Relaxed crystal structures

Ti2AgO (P-3m1), relaxed in r2SCAN:
{"group": "P-3m1", "cell": {"a": 2.936, "c": 14.401}, "sites": [["Ti", "2d", "1/3", "2/3", 0.0778], ["O", "2c", 0, 0, 0.1665], ["Ti", "2d", "2/3", "1/3", 0.256], ["Ag", "2d", "1/3", "2/3", 0.4165]]}

Ti10Bi3O5 (C2/m), relaxed in r2SCAN:
{"group": "C2/m", "cell": {"a": 5.087, "b": 14.549, "c": 15.915, "beta": 96}, "sites": [["Ti", "4i", 0.6889, 0, 0.0706], ["Ti", "8j", 0.6869, 0.2001, 0.0701], ["Ti", "8j", 0.6886, 0.3996, 0.0701], ["O", "4i", 0.0583, 0, 0.1523], ["O", "8j", 0.0437, 0.2008, 0.1524], ["O", "8j", 0.0478, 0.3994, 0.152], ["Ti", "4i", 0.4215, 0, 0.2396], ["Ti", "8j", 0.4033, 0.2001, 0.2368], ["Ti", "8j", 0.41, 0.402, 0.2333], ["Bi", "4i", 0.1533, 0, 0.3851], ["Bi", "8j", 0.7416, 0.1699, 0.3853]]}

LiTi3O2 (P63/mmc), relaxed in r2SCAN:
{"group": "P6_3/mmc", "cell": {"a": 2.93, "c": 19.154}, "sites": [["Li", "2a", 0, 0, 0], ["O", "4f", "1/3", "2/3", 0.0678], ["Ti", "4f", "2/3", "1/3", 0.1276], ["Ti", "2b", 0, 0, 0.25]]}

Ti3B2O (Cmmm), relaxed in r2SCAN:
{"group": "Cmmm", "cell": {"a": 3.022, "b": 12.708, "c": 3.205}, "sites": [["Ti", "2a", 0, 0, 0], ["Ti", "4j", 0, 0.3441, 0.5], ["B", "4i", 0, 0.2102, 0], ["O", "2c", 0.5, 0, 0.5]]}

Ti7B4O3 (Immm), relaxed in r2SCAN:
{"group": "Immm", "cell": {"a": 3.146, "b": 3.006, "c": 29.888}, "sites": [["Ti", "2a", 0, 0, 0], ["O", "2c", 0.5, 0.5, 0], ["Ti", "4i", 0, 0, 0.4335], ["B", "4i", 0, 0, 0.0902], ["B", "4j", 0.5, 0, 0.3764], ["Ti", "4j", 0.5, 0, 0.1482], ["O", "4j", 0.5, 0, 0.2191], ["Ti", "4j", 0.5, 0, 0.2922]]}

Ti4RuO2 (I4/mmm), relaxed in r2SCAN:
{"group": "I4/mmm", "cell": {"a": 3.014, "c": 18.497}, "sites": [["Ru", "2a", 0, 0, 0], ["Ti", "4e", 0, 0, 0.418], ["Ti", "4e", 0, 0, 0.18], ["O", "4e", 0, 0, 0.2999]]}

Ti5Ru2O2 (I4/mmm), relaxed in r2SCAN:
{"group": "I4/mmm", "cell": {"a": 3.028, "c": 24.613}, "sites": [["Ti", "2a", 0, 0, 0], ["Ru", "4e", 0, 0, 0.4371], ["Ti", "4e", 0, 0, 0.1241], ["O", "4e", 0, 0, 0.2125], ["Ti", "4e", 0, 0, 0.3024]]}

Ti5Os2O2 (I4/mmm), relaxed in r2SCAN:
{"group": "I4/mmm", "cell": {"a": 3.043, "c": 24.592}, "sites": [["Ti", "2a", 0, 0, 0], ["Os", "4e", 0, 0, 0.4365], ["Ti", "4e", 0, 0, 0.1248], ["O", "4e", 0, 0, 0.2126], ["Ti", "4e", 0, 0, 0.3023]]}

Ti5Os2O2 (P4/mmm), relaxed in r2SCAN:
{"group": "P4/mmm", "cell": {"a": 3.043, "c": 24.594}, "sites": [["Os", "1a", 0, 0, 0], ["Ti", "2h", 0.5, 0.5, 0.0618], ["Ti", "2g", 0, 0, 0.1346], ["O", "2h", 0.5, 0.5, 0.1495], ["O", "2g", 0, 0, 0.2244], ["Ti", "2h", 0.5, 0.5, 0.2392], ["Ti", "2g", 0, 0, 0.3121], ["Os", "2h", 0.5, 0.5, 0.3732], ["Ti", "2g", 0, 0, 0.437], ["Os", "1d", 0.5, 0.5, 0.5]]}

Ti5Os2O2 (P4/mmm), relaxed in r2SCAN:
{"group": "P4/mmm", "cell": {"a": 3.064, "c": 24.375}, "sites": [["Ti", "1a", 0, 0, 0], ["O", "1c", 0.5, 0.5, 0], ["Ti", "2h", 0.5, 0.5, 0.082], ["Os", "2g", 0, 0, 0.1426], ["Ti", "2h", 0.5, 0.5, 0.2067], ["Os", "2g", 0, 0, 0.2704], ["Ti", "2h", 0.5, 0.5, 0.3316], ["Ti", "2g", 0, 0, 0.4065], ["O", "2h", 0.5, 0.5, 0.4165], ["Ti", "1d", 0.5, 0.5, 0.5], ["O", "1b", 0, 0, 0.5]]}
